Relaxed structures: amorphous Nd0.5Zn0.5O0.91N0.23 on GaN

The learned potential PET-MAD made the insulator by melting and quenching. DFT then relaxed each cell, the stacks only partly.

A periodic stack with two interfaces, and hydrogen caps where the channel is cut (Ga120H18N134Nd28O58Zn28), relaxed in r2SCAN:
386
Lattice="9.5674 5.5237 0 -9.5674 5.5237 0 0 0 49.6927" pbc="T T T"
Ga 4.768 2.797 0.038
Ga 0.147 0.089 0.056
Ga 1.601 2.523 0.115
Ga -1.58 2.722 0.07
N 1.642 4.482 0.546
N -4.844 4.654 0.532
N 0.073 7.297 0.514
N -3.136 7.407 0.544
N -1.485 10.12 0.539
N -1.625 4.593 0.636
N 4.788 4.648 0.62
N 6.381 7.335 0.631
N 3.242 7.381 0.588
N 1.611 10.085 0.729
N -0.033 1.84 0.796
N -6.305 7.368 0.778
Ga -4.797 4.613 2.537
Ga 1.61 4.587 2.549
Ga -3.178 7.372 2.537
Ga 0.008 7.36 2.531
Ga -1.578 10.123 2.539
Ga -1.601 4.605 2.583
Ga 4.779 4.616 2.564
Ga 3.2 7.366 2.553
Ga 6.373 7.357 2.578
Ga 1.599 10.119 2.638
Ga -0.008 1.842 2.683
Ga -6.363 7.364 2.665
N 0 0 3.237
N -4.784 2.762 3.237
N -1.595 2.762 3.237
N 1.595 2.762 3.237
N 4.784 2.762 3.237
N -6.378 5.524 3.237
N -3.189 5.524 3.237
N 0 5.524 3.237
N 3.189 5.524 3.237
N 6.378 5.524 3.237
N -1.595 8.286 3.237
N 1.595 8.286 3.237
Ga 0 0 5.194
Ga -4.784 2.762 5.194
Ga -1.595 2.762 5.194
Ga 1.595 2.762 5.194
Ga 4.784 2.762 5.194
Ga -6.378 5.524 5.194
Ga -3.189 5.524 5.194
Ga 0 5.524 5.194
Ga 3.189 5.524 5.194
Ga 6.378 5.524 5.194
Ga -1.595 8.286 5.194
Ga 1.595 8.286 5.194
N -3.189 1.841 5.835
N 0 1.841 5.835
N 3.189 1.841 5.835
N -7.973 4.603 5.835
N -4.784 4.603 5.835
N -1.595 4.603 5.835
N 1.595 4.603 5.835
N 4.784 4.603 5.835
N 7.973 4.603 5.835
N -3.189 7.365 5.835
N 0 7.365 5.835
N 3.189 7.365 5.835
Ga -3.189 1.841 7.792
Ga 0 1.841 7.792
Ga 3.189 1.841 7.792
Ga -7.973 4.603 7.792
Ga -4.784 4.603 7.792
Ga -1.595 4.603 7.792
Ga 1.595 4.603 7.792
Ga 4.784 4.603 7.792
Ga 7.973 4.603 7.792
Ga -3.189 7.365 7.792
Ga 0 7.365 7.792
Ga 3.189 7.365 7.792
N 0 0 8.432
N -4.784 2.762 8.432
N -1.595 2.762 8.432
N 1.595 2.762 8.432
N 4.784 2.762 8.432
N -6.378 5.524 8.432
N -3.189 5.524 8.432
N 0 5.524 8.432
N 3.189 5.524 8.432
N 6.378 5.524 8.432
N -1.595 8.286 8.432
N 1.595 8.286 8.432
Ga 0 0 10.389
Ga -4.784 2.762 10.389
Ga -1.595 2.762 10.389
Ga 1.595 2.762 10.389
Ga 4.784 2.762 10.389
Ga -6.378 5.524 10.389
Ga -3.189 5.524 10.389
Ga 0 5.524 10.389
Ga 3.189 5.524 10.389
Ga 6.378 5.524 10.389
Ga -1.595 8.286 10.389
Ga 1.595 8.286 10.389
N -3.189 1.841 11.029
N 0 1.841 11.029
N 3.189 1.841 11.029
N -7.973 4.603 11.029
N -4.784 4.603 11.029
N -1.595 4.603 11.029
N 1.595 4.603 11.029
N 4.784 4.603 11.029
N 7.973 4.603 11.029
N -3.189 7.365 11.029
N 0 7.365 11.029
N 3.189 7.365 11.029
H -3.189 1.841 12.049
H 0 1.841 12.049
H 3.189 1.841 12.049
H -7.973 4.603 12.049
H -1.595 4.603 12.049
H 4.784 4.603 12.049
H -3.189 7.365 12.049
H 0 7.365 12.049
H 3.189 7.365 12.049
H -3.189 1.841 16.009
H 0 1.841 16.009
H 3.189 1.841 16.009
H -7.973 4.603 16.009
H -1.595 4.603 16.009
H 4.784 4.603 16.009
H -3.189 7.365 16.009
H 0 7.365 16.009
H 3.189 7.365 16.009
N -3.189 1.841 17.029
N 0 1.841 17.029
N 3.189 1.841 17.029
N -7.973 4.603 17.029
N -4.784 4.603 17.029
N -1.595 4.603 17.029
N 1.595 4.603 17.029
N 4.784 4.603 17.029
N 7.973 4.603 17.029
N -3.189 7.365 17.029
N 0 7.365 17.029
N 3.189 7.365 17.029
Ga 0 0 17.669
Ga -4.784 2.762 17.669
Ga -1.595 2.762 17.669
Ga 1.595 2.762 17.669
Ga 4.784 2.762 17.669
Ga -6.378 5.524 17.669
Ga -3.189 5.524 17.669
Ga 0 5.524 17.669
Ga 3.189 5.524 17.669
Ga 6.378 5.524 17.669
Ga -1.595 8.286 17.669
Ga 1.595 8.286 17.669
N 0 0 19.626
N -4.784 2.762 19.626
N -1.595 2.762 19.626
N 1.595 2.762 19.626
N 4.784 2.762 19.626
N -6.378 5.524 19.626
N -3.189 5.524 19.626
N 0 5.524 19.626
N 3.189 5.524 19.626
N 6.378 5.524 19.626
N -1.595 8.286 19.626
N 1.595 8.286 19.626
Ga -3.189 1.841 20.266
Ga 0 1.841 20.266
Ga 3.189 1.841 20.266
Ga -7.973 4.603 20.266
Ga -4.784 4.603 20.266
Ga -1.595 4.603 20.266
Ga 1.595 4.603 20.266
Ga 4.784 4.603 20.266
Ga 7.973 4.603 20.266
Ga -3.189 7.365 20.266
Ga 0 7.365 20.266
Ga 3.189 7.365 20.266
N -3.189 1.841 22.223
N 0 1.841 22.223
N 3.189 1.841 22.223
N -7.973 4.603 22.223
N -4.784 4.603 22.223
N -1.595 4.603 22.223
N 1.595 4.603 22.223
N 4.784 4.603 22.223
N 7.973 4.603 22.223
N -3.189 7.365 22.223
N 0 7.365 22.223
N 3.189 7.365 22.223
Ga 0 0 22.863
Ga -4.784 2.762 22.863
Ga -1.595 2.762 22.863
Ga 1.595 2.762 22.863
Ga 4.784 2.762 22.863
Ga -6.378 5.524 22.863
Ga -3.189 5.524 22.863
Ga 0 5.524 22.863
Ga 3.189 5.524 22.863
Ga 6.378 5.524 22.863
Ga -1.595 8.286 22.863
Ga 1.595 8.286 22.863
N 0 0 24.82
N -4.784 2.762 24.82
N -1.595 2.762 24.82
N 1.595 2.762 24.82
N 4.784 2.762 24.82
N -6.378 5.524 24.82
N -3.189 5.524 24.82
N 0 5.524 24.82
N 3.189 5.524 24.82
N 6.378 5.524 24.82
N -1.595 8.286 24.82
N 1.595 8.286 24.82
Ga -0.005 1.87 25.436
Ga 7.949 4.604 25.413
Ga -7.944 4.592 25.452
Ga -4.785 4.611 25.479
Ga -1.603 4.603 25.487
Ga 1.6 4.612 25.483
Ga 4.774 4.602 25.505
Ga -6.373 7.365 25.494
Ga -3.208 7.356 25.498
Ga 0.007 7.364 25.455
Ga 3.178 7.36 25.487
Ga 6.371 7.368 25.491
N -0.036 1.863 27.422
N 3.169 1.853 27.436
N -7.962 4.622 27.434
N -4.821 4.625 27.413
N -1.614 4.576 27.442
N 1.589 4.621 27.443
N 7.934 4.651 27.388
N -0.018 7.371 27.382
N 3.117 7.369 27.434
N 4.759 4.627 27.472
N -3.226 7.362 27.455
N 6.329 7.381 27.461
Ga -0.003 0.009 27.71
Ga -1.603 8.307 27.945
Ga -0.027 5.532 28.018
Ga 4.689 8.319 28.036
Ga -1.639 2.745 28.126
Ga 1.583 2.765 28.081
Ga 3.163 5.553 28.132
Ga 6.343 5.551 28.118
Ga 4.739 2.77 28.19
Ga -3.23 5.491 28.155
Ga -6.37 5.567 28.153
Ga 1.528 8.303 28.176
O -1.544 8.491 29.766
O 1.473 2.817 29.883
O -0.072 5.638 29.902
O 4.518 8.343 29.879
O -1.671 2.583 30.007
O 6.358 5.508 30.013
O -6.292 5.581 30
N 1.343 8.438 30.032
N 4.674 2.827 30.086
N -3.175 5.362 30.056
O 3.122 5.623 30.086
Zn -1.759 6.615 30.435
Zn -3.236 9.112 30.595
Zn -3.409 3.521 30.691
Zn 3.055 3.613 30.749
Zn 1.485 6.656 30.713
Zn 4.718 6.606 30.802
Zn 2.729 9.47 30.803
Nd -0.07 3.78 31.29
Zn 7.452 6.588 31.35
Nd -4.708 6.436 31.438
Nd -0.245 9.069 31.74
O -2.429 7.722 32.017
N 5.874 7.458 32.239
O 8.828 5.772 32.427
O 2.015 3.689 32.471
O 0.595 6.655 32.572
O 1.859 9.917 32.668
O -1.166 4.061 33.26
O -3.715 5.358 33.296
Zn 2.105 5.36 33.261
Zn -2.988 3.445 33.362
Nd -1.588 6.363 33.715
Nd -7.913 6.429 33.88
Zn 4.839 6.798 33.856
O 2.961 6.632 34.269
O 5.467 4.998 34.465
Nd 7.761 5.29 34.531
O -5.759 7.316 34.459
N -0.923 8.689 34.487
Nd 1.531 8.406 34.62
Zn 4.695 3.383 34.938
O -4.038 2.989 35.056
O -6.967 4.857 35.288
Nd -4.683 5.356 35.363
O 0.158 0.831 35.66
O -2.273 6.036 36.045
Zn -3.519 2.572 36.785
O 0.793 8.53 36.848
Nd -1.619 8.279 36.856
O 5.294 3.14 36.951
O 7.382 5.125 36.983
Zn -1.305 4.742 37.105
Zn -0.971 1.136 37.311
Nd -7.908 5.228 37.398
O -1.807 2.898 37.605
O -5.42 5.554 37.63
Zn -5.512 7.516 37.705
O 0.355 5.193 37.842
O 4.808 7.573 38.118
Nd 5.216 5.297 38.222
O 2.34 2.045 38.424
Zn 1.455 3.791 38.575
Nd 1.377 7.217 38.742
O -0.084 0.712 39.085
O 2.993 5.138 39.135
O -1.003 8.019 39.158
O 2.114 9.441 39.212
Nd -5.113 4.091 39.319
O 6.452 5.524 40.079
Nd -1.523 2.708 40.198
N -2.878 4.573 40.26
Nd -0.921 9.982 40.373
O 0.695 3.364 40.455
Nd 1.832 1.08 40.695
O 0.923 6.641 40.911
Nd -1.497 6.398 40.975
Nd 2.338 4.912 41.281
O -5.901 5.325 41.257
Zn 5.668 6.5 41.617
Zn -4.012 5.214 41.743
O 0.903 10.41 41.997
O -3.548 7.084 42.113
O 3.846 6.794 42.242
Zn 6.028 3.508 42.302
N -2.297 1.836 42.377
O 4.189 3.895 42.491
N -1.781 9.578 42.51
O 1.738 2.093 42.867
N -0.914 5.297 43.009
Nd 2.938 8.94 43.194
O -4.497 4.416 43.49
Zn -0.431 8.87 43.522
Zn -3.129 3.053 43.583
Zn 7.683 5.741 43.614
Zn -8.665 5.976 43.625
Nd -5.512 7.199 43.676
Zn 0.442 6.368 43.773
Nd -0.106 3.305 44.023
Zn -2.345 5.646 44.256
Nd 3.982 5.482 44.357
N 0.926 8.076 44.508
O 1.452 4.876 44.935
O -6.828 5.343 44.851
N -0.435 0.804 45.017
O 6.139 5.196 44.959
O -3.663 6.715 45.13
O 4.075 7.813 45.124
O 3.894 3.307 45.296
N -2.32 3.749 45.302
Nd -4.5 4.56 46.058
Nd 7.034 6.923 46.404
Nd -8.448 5.114 46.481
Nd -3.458 8.74 46.511
Nd 0.614 6.983 46.775
Nd 2.371 3.641 46.948
Zn 3.676 7.3 46.983
Zn -1.647 4.297 47.133
N 2.82 5.765 47.642
O -1.307 8.174 47.622
O -4.482 2.794 47.752
O 0.007 5.043 47.802
O 6.501 5.227 47.822
O -3.165 5.406 47.775
O 1.775 8.69 47.784
O 4.382 2.852 47.935
O -1.344 2.521 47.967
N 1.631 0.977 48.346
Ga 3.2 5.556 49.534
Ga -1.5 8.274 49.496
Ga -4.716 2.791 49.621
Ga -3.202 5.546 49.602
Ga 6.419 5.484 49.636
Ga 0.015 5.384 49.662
Ga -6.519 5.629 49.683
Ga 1.674 8.324 49.664
